Relaxed structures from a DFT study of Cu on C's site in SiC (P63mc)

They can include metastable forms and reference structures, such as a clean host or a free molecule. Learned potentials proposed many of the starting structures, and made any amorphous part.

A periodic cell (C47CuSi48, charge +2, net moment 1 μB), relaxed in DD-RSH-CAM:
96
Lattice="0 0 10.0772 9.2335 5.3309 0 0 10.6619 0" pbc="T T T"
Si 4.618 2.668 0.006
Si 0.007 5.342 0.006
Si 3.083 5.345 0.001
Si 6.149 5.32 0.007
Si 4.628 8 0.006
Si 6.166 10.662 0.001
Si 7.679 13.329 0.009
Cu 9.047 5.227 1.693
C 1.57 2.698 1.877
C 4.611 2.664 1.896
C 3.058 5.348 1.886
C 6.1 5.33 1.901
C 1.522 7.997 1.886
C 4.617 7.992 1.895
C 7.685 7.985 1.883
C 6.152 10.635 1.886
C 3.111 10.675 1.878
C 9.229 10.666 1.896
C 7.661 13.274 1.902
Si 3.086 1.784 2.533
Si 4.564 4.436 2.536
Si 1.539 4.48 2.527
Si 3.09 7.102 2.533
Si 6.143 7.099 2.544
Si 4.644 9.756 2.528
Si 7.694 9.788 2.533
Si 6.12 12.395 2.536
Si 9.217 12.433 2.545
Si 0.033 1.983 2.583
Si 1.728 9.698 2.591
Si 7.392 14.925 2.717
C 0 1.782 4.426
C 3.076 1.778 4.418
C 4.598 4.441 4.425
C 1.533 4.451 4.413
C 3.074 7.109 4.42
C 6.151 7.1 4.431
C 1.541 9.773 4.431
C 4.619 9.766 4.413
C 7.692 9.773 4.419
C 6.143 12.425 4.426
C 9.222 12.441 4.432
C 7.638 4.411 4.526
Si 1.556 2.684 5.039
Si 9.217 5.323 5.028
Si 1.536 7.979 5.049
Si 4.612 7.996 5.05
Si 7.678 8.004 5.047
Si 3.101 10.669 5.04
Si 4.614 2.666 5.052
Si 3.068 5.335 5.051
Si 6.11 5.336 5.087
Si 6.153 10.653 5.051
Si 9.23 10.66 5.05
Si 7.674 13.287 5.088
C 0.008 0.007 6.935
C 1.547 2.69 6.91
C 4.62 2.669 6.936
C 0.002 5.333 6.935
C 3.078 5.34 6.935
C 1.546 7.997 6.931
C 4.618 8 6.934
C 7.697 8.005 6.929
C 3.102 10.659 6.911
C 6.162 10.661 6.935
C 6.138 5.335 6.956
C 7.688 13.313 6.958
Si 1.595 0.923 7.481
Si 7.671 6.238 7.518
Si 0.002 8.86 7.521
Si 0.007 3.562 7.556
Si 3.09 3.568 7.561
Si 6.153 3.554 7.573
Si 1.541 6.218 7.565
Si 4.608 6.232 7.578
Si 3.087 8.889 7.557
Si 6.154 8.89 7.564
Si 7.699 11.539 7.578
Si 4.633 11.556 7.561
C 1.631 0.945 9.369
C 7.691 6.236 9.446
C 0.011 3.563 9.454
C 3.093 3.573 9.455
C 6.159 3.558 9.465
C 1.544 6.231 9.459
C 4.626 6.229 9.468
C 0.009 8.881 9.451
C 3.089 8.893 9.454
C 6.165 8.887 9.457
C 4.638 11.557 9.456
C 7.705 11.556 9.469
Si 0.081 0.054 9.595
Si 1.557 2.699 10.059
Si 1.56 8 10.07
Si 7.706 8.018 10.068
Si 3.112 10.664 10.059

A periodic cell (C47CuSi48, charge +1, net moment 2 μB), relaxed in DD-RSH-CAM:
96
Lattice="0 0 10.0772 9.2335 5.3309 0 0 10.6619 0" pbc="T T T"
Si 1.552 2.675 0
Si 0.007 5.33 0.011
Si 3.086 5.335 0.008
Si 6.16 5.318 0.005
Si 4.625 7.992 0.011
Si 7.713 7.992 0.004
Si 6.161 10.65 0.007
Si 4.622 13.323 0.012
Si 7.691 13.313 0.001
Cu 9.055 5.408 1.799
C 1.592 2.733 1.896
C 0.002 5.335 1.902
C 6.113 5.33 1.899
C 3.074 5.362 1.892
C 1.522 8.006 1.887
C 4.625 7.994 1.901
C 7.702 7.989 1.901
C 6.145 10.63 1.892
C 3.1 10.678 1.887
C 7.655 13.246 1.895
C 4.618 13.327 1.902
Si 3.086 1.791 2.539
Si 4.58 4.442 2.537
Si 1.556 4.494 2.534
Si 3.09 7.116 2.53
Si 6.16 7.099 2.549
Si 4.631 9.758 2.53
Si 7.694 9.788 2.537
Si 6.123 12.389 2.534
Si 9.221 12.435 2.539
Si 1.667 9.734 2.578
Si 0.073 2.036 2.672
Si 7.447 14.919 2.66
C 3.075 1.782 4.43
C 4.604 4.443 4.427
C 1.542 4.46 4.425
C 3.081 7.113 4.418
C 6.161 7.105 4.438
C 1.544 9.776 4.434
C 4.617 9.77 4.419
C 7.692 9.78 4.426
C 6.142 12.426 4.424
C 9.228 12.442 4.429
C 0.008 1.828 4.502
C 7.649 15.074 4.494
Si 9.22 5.338 5.025
Si 1.542 7.986 5.044
Si 3.092 10.669 5.049
Si 1.563 2.698 5.078
Si 4.616 2.666 5.055
Si 0 5.333 5.054
Si 3.078 5.341 5.055
Si 6.127 5.332 5.077
Si 4.618 7.998 5.053
Si 7.681 8.019 5.077
Si 6.151 10.657 5.055
Si 7.677 13.293 5.074
C 1.555 2.686 6.942
C 0.004 5.328 6.94
C 3.084 5.335 6.941
C 6.144 5.328 6.948
C 1.554 7.986 6.918
C 4.62 7.996 6.939
C 7.693 8.006 6.948
C 0.004 10.657 6.923
C 3.094 10.657 6.922
C 6.158 10.655 6.941
C 4.621 13.327 6.941
C 7.684 13.303 6.939
Si 7.682 6.226 7.532
Si 0.003 8.846 7.508
Si 1.572 11.567 7.512
Si 0.007 3.555 7.571
Si 3.093 3.563 7.578
Si 1.544 6.215 7.568
Si 4.617 6.225 7.577
Si 3.083 8.884 7.56
Si 6.154 8.883 7.579
Si 7.697 11.534 7.576
Si 4.627 11.55 7.568
Si 6.158 14.21 7.571
C 7.689 6.221 9.431
C 0.007 8.819 9.385
C 1.598 11.575 9.393
C 0.011 3.552 9.467
C 3.094 3.56 9.469
C 1.548 6.215 9.463
C 4.627 6.22 9.468
C 3.086 8.883 9.459
C 6.167 8.874 9.471
C 4.632 11.548 9.462
C 7.699 11.536 9.467
C 6.163 14.21 9.466
Si 0.052 10.626 9.735
Si 1.548 7.99 10.067
Si 3.095 10.66 10.068

A periodic cell (C47CuSi48, net moment 3 μB), relaxed in DD-RSH-CAM:
96
Lattice="0 0 10.0772 9.2335 5.3309 0 0 10.6619 0" pbc="T T T"
Si 1.542 2.667 0.006
Si 0.003 5.332 0.013
Si 3.08 5.33 0.01
Si 6.156 5.327 0.004
Si 1.544 7.992 0.004
Si 4.621 7.993 0.013
Si 7.697 7.998 0.004
Si 3.083 10.659 0.006
Si 6.158 10.659 0.01
Si 4.617 13.324 0.014
Si 7.695 13.323 0.005
C 1.571 2.717 1.897
C 0.002 5.337 1.902
C 3.078 5.329 1.892
C 6.094 5.331 1.895
C 1.573 7.935 1.895
C 4.625 7.99 1.901
C 7.66 8.052 1.894
Cu 0.005 10.661 1.881
C 3.142 10.659 1.896
C 6.157 10.658 1.893
C 4.612 13.321 1.902
C 7.667 13.271 1.895
Si 4.583 4.432 2.528
Si 1.551 4.475 2.527
Si 0.001 7.109 2.535
Si 3.105 7.077 2.527
Si 6.16 7.104 2.534
Si 4.654 9.763 2.527
Si 7.685 9.807 2.528
Si 3.074 12.434 2.535
Si 6.133 12.41 2.528
Si 9.23 7.334 2.606
Si 1.737 9.654 2.606
Si 7.5 14.99 2.605
C 4.607 4.435 4.421
C 1.542 4.453 4.421
C 0.002 7.112 4.429
C 3.091 7.098 4.421
C 6.163 7.103 4.429
C 4.631 9.766 4.421
C 7.695 9.784 4.422
C 3.074 12.433 4.43
C 6.147 12.429 4.421
C 0.002 1.82 4.471
C 1.58 9.749 4.471
C 7.658 15.079 4.469
Si 0.003 5.334 5.05
Si 4.624 7.992 5.05
Si 0.003 10.66 5.003
Si 1.55 2.685 5.062
Si 3.081 5.329 5.053
Si 6.135 5.326 5.061
Si 1.556 7.976 5.061
Si 7.688 8.016 5.062
Si 3.104 10.656 5.062
Si 6.158 10.66 5.054
Si 4.616 13.323 5.05
Si 7.683 13.307 5.061
C 1.549 2.68 6.936
C 0.003 5.329 6.938
C 3.081 5.329 6.94
C 6.141 5.327 6.935
C 1.552 7.98 6.935
C 4.619 7.995 6.938
C 7.69 8.011 6.935
C 0.003 10.66 6.913
C 3.098 10.658 6.935
C 6.158 10.66 6.94
C 4.62 13.325 6.939
C 7.687 13.31 6.935
Si 7.678 6.23 7.523
Si 0.004 8.859 7.523
Si 1.563 11.561 7.525
Si 0.004 3.554 7.568
Si 3.087 3.556 7.575
Si 1.543 6.211 7.574
Si 4.615 6.221 7.574
Si 3.083 8.882 7.568
Si 6.153 8.886 7.574
Si 7.698 11.541 7.575
Si 4.626 11.552 7.575
Si 6.158 14.213 7.568
C 7.664 6.238 9.403
C 0.004 8.844 9.403
C 1.577 11.569 9.405
C 0.004 3.554 9.464
C 3.085 3.556 9.466
C 1.543 6.214 9.464
C 4.617 6.22 9.465
C 3.082 8.883 9.464
C 6.156 8.885 9.464
C 7.697 11.544 9.465
C 4.624 11.55 9.466
C 6.159 14.213 9.464
Si 0.003 10.66 9.826

A periodic cell (C47CuSi48, charge -1), relaxed in DD-RSH-CAM:
96
Lattice="0 0 10.0772 9.2335 5.3309 0 0 10.6619 0" pbc="T T T"
Si 1.558 2.656 0.014
Si 0.012 5.324 0.017
Si 3.094 5.332 0.017
Si 6.186 5.317 0.026
Si 4.629 7.988 0.017
Si 7.729 7.969 0.023
Si 6.165 10.643 0.016
Si 4.63 13.32 0.018
Si 7.71 13.315 0.014
Cu 8.983 5.475 1.808
C 4.615 2.666 1.903
C 1.607 2.767 1.904
C 6.091 5.326 1.908
C 3.072 5.373 1.897
C 1.521 8.013 1.884
C 4.622 7.995 1.903
C 7.703 8.004 1.911
C 6.13 10.63 1.897
C 3.095 10.676 1.881
C 9.232 10.665 1.904
C 7.637 13.215 1.901
Si 3.076 1.794 2.526
Si 1.556 4.496 2.528
Si 4.584 4.45 2.533
Si 3.079 7.129 2.519
Si 6.171 7.091 2.545
Si 1.539 9.817 2.472
Si 4.611 9.762 2.518
Si 7.688 9.779 2.532
Si 6.123 12.389 2.527
Si 9.214 12.443 2.525
Si 7.506 14.93 2.649
Si 0.105 1.989 2.693
C 3.066 1.787 4.425
C 4.594 4.447 4.428
C 1.539 4.471 4.424
C 3.079 7.119 4.413
C 6.165 7.103 4.442
C 1.525 9.786 4.385
C 4.611 9.768 4.413
C 7.683 9.788 4.429
C 6.132 12.425 4.421
C 9.219 12.446 4.423
C 0.007 1.862 4.544
C 7.625 15.061 4.521
Si 4.61 2.669 5.049
Si 9.205 5.346 4.994
Si 1.536 8.007 5.017
Si 4.619 7.997 5.046
Si 3.069 10.663 5.022
Si 9.229 10.671 5.049
Si 1.553 2.711 5.087
Si 3.073 5.347 5.051
Si 6.129 5.319 5.082
Si 7.689 8.027 5.087
Si 6.142 10.659 5.051
Si 7.661 13.301 5.074
C 1.563 2.693 6.948
C 0.003 5.328 6.94
C 3.088 5.336 6.941
C 1.558 7.986 6.897
C 4.624 7.993 6.938
C 6.157 10.65 6.941
C 0.01 10.653 6.91
C 3.095 10.653 6.902
C 4.622 13.328 6.94
C 7.682 13.292 6.938
C 6.148 5.331 6.959
C 7.691 8.003 6.962
Si 0.006 8.844 7.5
Si 1.573 11.563 7.509
Si 0.01 3.552 7.577
Si 3.096 3.562 7.587
Si 1.546 6.218 7.563
Si 4.623 6.223 7.586
Si 7.703 6.214 7.556
Si 3.083 8.883 7.552
Si 6.159 8.878 7.588
Si 4.625 11.548 7.564
Si 7.697 11.533 7.583
Si 6.165 14.21 7.575
C 0.023 8.786 9.347
C 1.622 11.572 9.361
C 0.02 3.546 9.472
C 3.101 3.557 9.475
C 1.557 6.204 9.457
C 4.637 6.215 9.473
C 7.728 6.199 9.453
C 3.091 8.88 9.453
C 6.174 8.865 9.478
C 4.643 11.544 9.457
C 7.702 11.529 9.471
C 6.173 14.206 9.471
Si 0.127 10.566 9.856
Si 1.546 7.982 10.069
Si 3.098 10.665 10.068

A periodic cell (C47CuSi48, charge -2, net moment 1 μB), relaxed in DD-RSH-CAM:
96
Lattice="0 0 10.0772 9.2335 5.3309 0 0 10.6619 0" pbc="T T T"
Si 4.618 2.669 0.01
Si 3.076 5.337 0.009
Si 6.168 5.339 0.005
Si 1.526 8.017 0.005
Si 4.617 7.998 0.008
Si 3.065 10.671 0.004
Si 6.155 10.661 0.009
Si 9.232 10.665 0.009
Si 7.706 13.338 0.007
C 1.593 2.747 1.883
C 0.001 5.34 1.894
C 3.07 5.344 1.887
C 6.064 5.329 1.889
C 1.563 7.97 1.895
C 4.626 7.99 1.894
C 7.683 8.033 1.888
C 6.152 10.642 1.887
C 3.152 10.661 1.892
C 7.642 13.226 1.887
C 4.611 13.322 1.894
Cu 9.187 15.963 1.886
Si 4.579 4.44 2.514
Si 1.549 4.479 2.512
Si 3.092 7.099 2.514
Si 6.172 7.09 2.518
Si 4.644 9.76 2.512
Si 7.692 9.79 2.512
Si 3.071 12.434 2.516
Si 6.131 12.398 2.515
Si 9.227 12.457 2.52
Si 0.06 1.925 2.565
Si 1.675 9.74 2.616
Si 7.513 14.973 2.579
C 4.595 4.433 4.41
C 1.54 4.46 4.41
C 3.091 7.097 4.412
C 6.166 7.098 4.418
C 4.634 9.762 4.411
C 7.695 9.788 4.409
C 3.07 12.431 4.419
C 6.139 12.421 4.411
C 9.232 12.45 4.421
C 0.006 1.832 4.458
C 1.601 9.739 4.493
C 7.63 15.063 4.477
Si 9.23 15.984 4.944
Si 1.54 2.686 5.049
Si 0.001 5.34 5.036
Si 3.077 5.331 5.042
Si 6.132 5.311 5.05
Si 4.626 7.99 5.037
Si 7.701 8.017 5.041
Si 6.157 10.658 5.042
Si 4.612 13.322 5.036
Si 1.562 7.982 5.056
Si 3.104 10.649 5.059
Si 7.668 13.313 5.055
C 1.549 2.686 6.921
C 4.618 2.666 6.929
C 0.001 5.332 6.929
C 3.076 5.333 6.933
C 6.129 5.33 6.921
C 9.23 5.333 6.881
C 1.551 7.978 6.927
C 4.618 7.996 6.929
C 7.687 8.019 6.913
C 3.103 10.661 6.928
C 6.156 10.661 6.933
C 7.683 13.307 6.927
Si 1.555 0.898 7.513
Si 7.675 6.232 7.502
Si 0 8.871 7.515
Si 0.002 3.553 7.555
Si 3.083 3.557 7.569
Si 6.159 3.557 7.559
Si 1.537 6.218 7.573
Si 4.614 6.223 7.57
Si 3.078 8.887 7.559
Si 6.155 8.885 7.567
Si 7.697 11.545 7.571
Si 4.622 11.554 7.573
C 1.579 0.916 9.367
C 7.643 6.256 9.351
C 0.002 8.854 9.374
C 0.004 3.556 9.453
C 3.086 3.564 9.456
C 6.159 3.558 9.457
C 1.538 6.223 9.462
C 4.61 6.224 9.457
C 3.079 8.89 9.457
C 6.154 8.89 9.456
C 7.694 11.546 9.457
C 4.623 11.556 9.461
Si 9.213 5.359 9.897
Si 1.544 2.658 10.076
Si 7.698 7.985 10.076

A periodic cell (C47CuSi48, charge -3), relaxed in DD-RSH-CAM:
96
Lattice="0 0 10.0772 9.2335 5.3309 0 0 10.6619 0" pbc="T T T"
Si 1.536 2.647 0.012
Si 4.615 2.665 0.013
Si 3.077 5.33 0.013
Si 6.172 5.339 0.009
Si 1.526 8.004 0.009
Si 4.615 7.997 0.011
Si 7.696 7.982 0.009
Si 3.062 10.668 0.011
Si 6.154 10.663 0.013
Si 9.232 10.661 0.012
Si 7.709 13.339 0.009
Cu 0.004 0.003 1.941
C 1.576 2.746 1.889
C 4.602 2.657 1.895
C 0 5.344 1.895
C 3.078 5.325 1.888
C 6.057 5.331 1.888
C 1.597 7.905 1.888
C 4.627 7.989 1.895
C 7.642 8.093 1.889
C 3.17 10.653 1.889
C 6.153 10.667 1.888
C 7.646 13.249 1.887
Si 3.051 1.761 2.513
Si 4.579 4.432 2.512
Si 1.548 4.472 2.51
Si 0 7.132 2.513
Si 3.106 7.075 2.511
Si 6.174 7.098 2.514
Si 4.65 9.765 2.51
Si 7.68 9.816 2.512
Si 6.131 12.415 2.51
Si 7.545 4.361 2.553
Si 9.219 7.281 2.56
Si 1.683 9.678 2.558
C 3.064 1.769 4.419
C 4.597 4.434 4.41
C 1.542 4.465 4.411
C -0.001 7.122 4.418
C 3.096 7.093 4.411
C 6.168 7.102 4.419
C 4.638 9.764 4.411
C 7.691 9.797 4.412
C 6.138 12.427 4.409
C 7.628 4.406 4.465
C 9.231 7.187 4.472
C 1.606 9.732 4.471
Si 0.001 0.001 4.899
Si 1.531 2.692 5.049
Si 4.608 2.661 5.033
Si 0.001 5.343 5.034
Si 3.079 5.33 5.042
Si 6.138 5.311 5.048
Si 1.567 7.988 5.049
Si 4.627 7.99 5.035
Si 3.096 10.64 5.049
Si 6.157 10.664 5.042
Si 7.668 13.323 5.047
Si 7.702 8.025 5.05
C -0.001 0 6.868
C 1.549 2.684 6.925
C 4.616 2.665 6.928
C -0.001 5.332 6.928
C 3.078 5.33 6.934
C 6.133 5.332 6.923
C 1.55 7.974 6.923
C 4.617 7.996 6.929
C 7.682 8.019 6.924
C 3.1 10.66 6.924
C 6.154 10.663 6.933
C 7.684 13.308 6.922
Si 7.686 6.227 7.514
Si 0.002 8.874 7.513
Si 1.549 11.555 7.519
Si 0.001 3.551 7.558
Si 3.081 3.553 7.574
Si 6.159 3.556 7.557
Si 1.537 6.215 7.572
Si 4.616 6.223 7.571
Si 3.074 8.886 7.557
Si 6.152 8.885 7.572
Si 7.697 11.548 7.571
Si 4.617 11.554 7.574
C 7.66 6.244 9.369
C 0.003 8.842 9.368
C 1.574 11.57 9.375
C 0.001 3.554 9.456
C 3.083 3.557 9.459
C 6.157 3.556 9.456
C 1.54 6.212 9.457
C 4.611 6.222 9.457
C 3.077 8.886 9.455
C 6.151 8.89 9.457
C 7.693 11.545 9.457
C 4.622 11.553 9.459
Si 9.23 15.989 9.965

A periodic cell (C47CuSi48, charge -1, net moment 2 μB), relaxed in DD-RSH-CAM:
96
Lattice="0 0 10.0772 9.2335 5.3309 0 0 10.6619 0" pbc="T T T"
Si 1.534 2.659 0.006
Si 4.614 2.664 0.008
Si 3.071 5.331 0.005
Si 1.534 8.001 0.002
Si 4.615 7.993 0.006
Si 7.696 7.988 0.002
Si 3.07 10.662 0.005
Si 6.151 10.656 0.004
Si 9.23 10.662 0.006
C 1.592 2.747 1.889
C 4.612 2.663 1.893
C 0.002 5.343 1.893
C 3.068 5.345 1.885
C 6.051 5.336 1.876
Cu 9.218 5.33 1.914
C 1.567 7.969 1.892
C 4.628 7.993 1.893
C 7.683 8.036 1.891
C 6.159 10.646 1.885
C 3.171 10.667 1.889
C 7.646 13.233 1.876
Si 3.076 1.777 2.522
Si 4.57 4.44 2.515
Si 1.55 4.484 2.517
Si 3.098 7.097 2.515
Si 6.168 7.099 2.519
Si 4.656 9.763 2.517
Si 7.694 9.796 2.516
Si 6.129 12.399 2.514
Si 9.231 12.454 2.519
Si 7.488 14.983 2.508
Si 0.055 1.974 2.609
Si 1.73 9.725 2.605
C 3.072 1.775 4.422
C 4.604 4.438 4.409
C 7.663 4.424 4.418
C 1.544 4.46 4.414
C 0.004 7.119 4.416
C 3.093 7.102 4.411
C 6.167 7.106 4.416
C 4.633 9.77 4.415
C 7.696 9.79 4.412
C 6.144 12.431 4.409
C 0.008 1.84 4.484
C 1.595 9.751 4.48
Si 0.007 0.006 4.973
Si 4.614 2.665 5.037
Si 0.003 5.34 5.038
Si 3.081 5.334 5.043
Si 6.145 5.322 5.033
Si 4.627 7.995 5.037
Si 6.159 10.664 5.043
Si 7.681 13.322 5.033
Si 1.549 2.692 5.064
Si 1.561 7.984 5.051
Si 7.695 8.023 5.053
Si 3.104 10.659 5.062
C 1.548 2.679 6.939
C 4.616 2.666 6.928
C 0.001 5.331 6.928
C 3.076 5.33 6.931
C 6.138 5.327 6.912
C 9.228 5.327 6.895
C 1.551 7.979 6.924
C 4.618 7.997 6.928
C 7.685 8.014 6.925
C 3.093 10.664 6.938
C 6.153 10.661 6.931
C 7.683 13.313 6.912
Si 1.545 0.892 7.535
Si 7.674 6.229 7.511
Si 9.232 14.192 7.51
Si 0 3.554 7.561
Si 3.084 3.556 7.572
Si 6.157 3.554 7.554
Si 1.538 6.215 7.568
Si 4.612 6.221 7.56
Si 3.079 8.884 7.561
Si 6.152 8.886 7.569
Si 7.694 11.544 7.56
Si 4.622 11.555 7.571
C 1.542 0.89 9.419
C 4.604 6.22 9.448
C 7.645 6.24 9.378
C 7.688 11.538 9.448
C 9.228 14.159 9.377
C -0.001 3.554 9.457
C 3.079 3.554 9.46
C 6.155 3.553 9.451
C 1.536 6.217 9.458
C 3.078 8.885 9.456
C 6.152 8.883 9.458
C 4.617 11.552 9.459
Si 9.176 15.956 9.889
Si 6.145 5.334 10.071
Si 7.692 13.316 10.071

A periodic cell (C47CuSi48, charge +1), relaxed in DD-RSH-CAM:
96
Lattice="0 0 10.0772 9.2335 5.3309 0 0 10.6619 0" pbc="T T T"
Si 1.525 2.662 0.027
Si 3.066 5.328 0.009
Si 1.534 7.992 -0.001
Si 4.613 7.985 0.011
Si 7.702 7.983 0.005
Si 3.067 10.646 0.02
Si 6.145 10.641 0.008
Si 9.226 10.657 0.011
Si 4.611 13.318 0.013
Cu 0.004 0.13 1.798
C 1.615 2.757 1.914
C 0.012 5.341 1.902
C 6.087 5.341 1.869
C 3.076 5.376 1.893
C 1.527 8.046 1.902
C 4.635 7.999 1.902
C 7.738 7.962 1.909
C 6.167 10.628 1.893
C 3.148 10.683 1.908
C 7.661 13.233 1.866
C 4.626 13.33 1.901
Si 4.582 4.446 2.527
Si 1.567 4.507 2.543
Si -0.001 7.114 2.532
Si 3.097 7.128 2.533
Si 6.171 7.101 2.538
Si 4.659 9.762 2.541
Si 7.714 9.781 2.536
Si 6.133 12.393 2.527
Si 7.5 14.962 2.456
Si 3.101 1.796 2.554
Si 0.127 2.05 2.733
Si 1.747 9.762 2.674
C 3.081 1.783 4.447
C 4.616 4.444 4.414
C 1.552 4.461 4.437
C 0.011 7.115 4.421
C 3.093 7.112 4.421
C 6.171 7.115 4.426
C 4.63 9.776 4.433
C 7.702 9.788 4.425
C 6.154 12.436 4.414
C 7.706 15.109 4.354
C 0.021 1.849 4.548
C 1.584 9.767 4.505
Si 0.012 0.016 5.018
Si 6.156 5.333 5.018
Si 7.696 13.322 5.017
Si 1.576 2.702 5.112
Si 4.626 2.671 5.053
Si 0.009 5.338 5.055
Si 3.09 5.34 5.057
Si 1.56 7.976 5.063
Si 4.627 8.001 5.054
Si 7.685 8.033 5.082
Si 3.112 10.675 5.091
Si 6.162 10.667 5.055
C 0 5.328 6.94
C 3.076 5.324 6.942
C 6.143 5.32 6.9
C 1.553 7.975 6.93
C 4.616 7.995 6.939
C 7.683 8.015 6.946
C 6.147 10.657 6.941
C 4.615 13.324 6.94
C 7.678 13.313 6.896
C 9.217 15.981 6.921
C 1.549 2.669 6.983
C 3.08 10.663 6.969
Si 7.657 6.231 7.503
Si 6.154 14.211 7.548
Si 9.227 14.165 7.491
Si 3.089 3.554 7.59
Si 1.539 6.209 7.576
Si 4.61 6.216 7.557
Si 3.079 8.877 7.574
Si 6.147 8.884 7.582
Si 9.232 8.887 7.581
Si 1.532 11.544 7.565
Si 7.688 11.538 7.556
Si 4.62 11.552 7.583
C 4.595 6.214 9.449
C 7.617 6.233 9.379
C 7.678 11.519 9.448
C 9.212 14.106 9.359
C 6.149 14.205 9.448
C 3.072 3.542 9.48
C 1.532 6.212 9.471
C 3.073 8.878 9.47
C 6.153 8.869 9.475
C 9.231 8.878 9.474
C 1.489 11.516 9.504
C 4.604 11.542 9.475
Si 9.097 15.876 9.753
Si 6.118 5.322 10.057
Si 7.67 13.282 10.054

A periodic cell (C47CuSi48, net moment 1 μB), relaxed in DD-RSH-CAM:
96
Lattice="0 0 10.0772 9.2335 5.3309 0 0 10.6619 0" pbc="T T T"
Si 1.551 2.663 0.011
Si 0.006 5.326 0.014
Si 3.084 5.333 0.011
Si 6.158 5.318 0.006
Si 4.626 7.985 0.012
Si 7.719 7.976 0.009
Si 6.159 10.641 0.011
Si 3.085 10.657 0
Si 4.625 13.32 0.015
Si 7.695 13.301 0
C 1.633 2.777 1.898
C 0.007 5.333 1.902
C 6.089 5.324 1.891
C 3.077 5.379 1.893
Cu 9.037 5.467 1.859
C 1.521 8.035 1.894
C 4.632 7.992 1.901
C 7.73 7.968 1.905
C 6.143 10.613 1.894
C 3.11 10.675 1.892
C 7.64 13.194 1.885
C 4.626 13.323 1.902
Si 3.095 1.793 2.534
Si 4.582 4.447 2.53
Si 1.568 4.506 2.532
Si 3.089 7.131 2.526
Si 6.174 7.086 2.542
Si 4.629 9.754 2.526
Si 7.704 9.769 2.532
Si 6.127 12.373 2.527
Si 9.223 12.439 2.529
Si 1.62 9.802 2.579
Si 7.48 14.899 2.571
Si 0.154 2.026 2.683
C 3.077 1.78 4.43
C 4.604 4.44 4.421
C 1.547 4.462 4.427
C 0 7.112 4.423
C 3.087 7.114 4.417
C 6.17 7.103 4.434
C 1.554 9.775 4.444
C 4.62 9.768 4.419
C 7.695 9.783 4.424
C 6.145 12.423 4.419
C 0.021 1.845 4.524
C 7.659 15.072 4.455
Si 9.225 5.34 5.01
Si 1.548 7.99 5.042
Si 4.625 7.996 5.049
Si 4.62 13.326 5.05
Si 1.567 2.701 5.093
Si 0.004 5.335 5.051
Si 3.082 5.341 5.053
Si 6.141 5.319 5.054
Si 7.693 8.023 5.075
Si 3.093 10.665 5.054
Si 6.154 10.657 5.052
Si 7.68 13.304 5.056
C 0.006 5.327 6.939
C 3.084 5.331 6.94
C 6.145 5.323 6.932
C 1.555 7.983 6.917
C 4.624 7.992 6.937
C 7.693 8.007 6.946
C -0.001 10.654 6.917
C 3.093 10.656 6.931
C 6.157 10.651 6.939
C 4.623 13.323 6.939
C 7.685 13.301 6.928
C 1.56 2.682 6.958
Si 7.681 6.222 7.528
Si 0.003 8.846 7.507
Si 1.56 11.556 7.532
Si 0.008 3.553 7.575
Si 3.097 3.559 7.584
Si 1.545 6.215 7.57
Si 4.619 6.218 7.572
Si 3.085 8.88 7.562
Si 6.158 8.879 7.581
Si 4.627 11.548 7.572
Si 7.697 11.533 7.572
Si 6.162 14.208 7.566
C 7.674 6.22 9.412
C 0.005 8.805 9.373
C 1.569 11.551 9.415
C 0.014 3.548 9.469
C 3.094 3.553 9.472
C 1.546 6.213 9.466
C 4.621 6.214 9.461
C 3.087 8.879 9.46
C 6.169 8.867 9.473
C 4.628 11.543 9.465
C 7.695 11.526 9.46
C 6.165 14.205 9.462
Si 0.002 10.593 9.821
Si 1.542 7.993 10.074

A periodic cell (C47CuSi48, charge +1, net moment 2 μB), relaxed in HSE06:
96
Lattice="0 0 10.0772 9.2335 5.3309 0 0 10.6619 0" pbc="T T T"
Si 1.517 2.665 0.015
Si 4.606 2.659 0.012
Si 3.07 5.322 0.009
Si 1.54 7.979 0.003
Si 4.61 7.989 0.013
Si 7.681 8.003 0.004
Si 3.072 10.644 0.015
Si 6.146 10.66 0.009
Si 9.224 10.661 0.012
Cu 0.205 0.119 1.789
C 1.54 2.683 1.911
C 4.608 2.661 1.9
C 3.085 5.319 1.894
C 6.143 5.346 1.883
C 1.575 7.918 1.897
C 4.617 7.995 1.902
C 7.64 8.066 1.9
C 3.116 10.656 1.909
C 6.156 10.679 1.894
C 9.232 10.665 1.901
C 7.702 13.324 1.883
Si 4.608 4.429 2.53
Si 7.604 4.406 2.531
Si 1.548 4.472 2.537
Si 0.007 7.103 2.536
Si 3.108 7.065 2.533
Si 6.145 7.122 2.535
Si 4.655 9.77 2.536
Si 7.673 9.824 2.534
Si 6.141 12.444 2.529
Si 3.069 12.432 2.554
Si 9.173 7.378 2.672
Si 1.763 9.595 2.658
C 3.071 1.774 4.442
C 4.617 4.439 4.419
C 7.7 4.449 4.399
C 1.544 4.451 4.429
C 0.007 7.11 4.426
C 3.09 7.097 4.424
C 6.159 7.115 4.426
C 4.627 9.775 4.429
C 7.69 9.792 4.426
C 6.152 12.443 4.418
C 9.225 7.163 4.505
C 1.582 9.743 4.498
Si 0.016 0.01 5.025
Si 6.149 5.337 5.034
Si 7.696 13.321 5.032
Si 1.554 2.689 5.081
Si 4.617 2.667 5.053
Si 0.002 5.334 5.054
Si 3.086 5.328 5.056
Si 1.557 7.963 5.074
Si 4.619 7.997 5.054
Si 7.672 8.031 5.078
Si 3.106 10.663 5.08
Si 6.156 10.671 5.057
C 4.613 2.663 6.94
C 3.076 5.322 6.942
C 6.141 5.324 6.911
C 1.549 7.971 6.94
C 4.612 7.995 6.94
C 7.677 8.017 6.943
C 6.147 10.664 6.942
C 9.23 10.658 6.94
C 7.68 13.318 6.909
C 9.226 15.986 6.927
C 1.539 2.672 6.957
C 3.084 10.659 6.956
Si 7.66 6.236 7.509
Si 1.548 11.554 7.546
Si 9.231 14.173 7.507
Si 3.081 3.552 7.581
Si 6.151 3.551 7.556
Si 1.538 6.202 7.577
Si 4.61 6.217 7.564
Si 3.076 8.877 7.574
Si 6.141 8.892 7.579
Si 9.227 8.887 7.575
Si 7.69 11.545 7.563
Si 4.618 11.553 7.58
C 7.633 6.241 9.389
C 9.223 14.142 9.385
C 3.068 3.543 9.474
C 6.148 3.55 9.455
C 1.535 6.205 9.466
C 4.603 6.215 9.458
C 3.071 8.876 9.469
C 6.142 8.886 9.469
C 9.222 8.882 9.47
C 1.53 11.543 9.46
C 4.606 11.546 9.472
C 7.685 11.54 9.458
Si 9.155 15.939 9.747
Si 6.133 5.326 10.066
Si 7.678 13.312 10.066
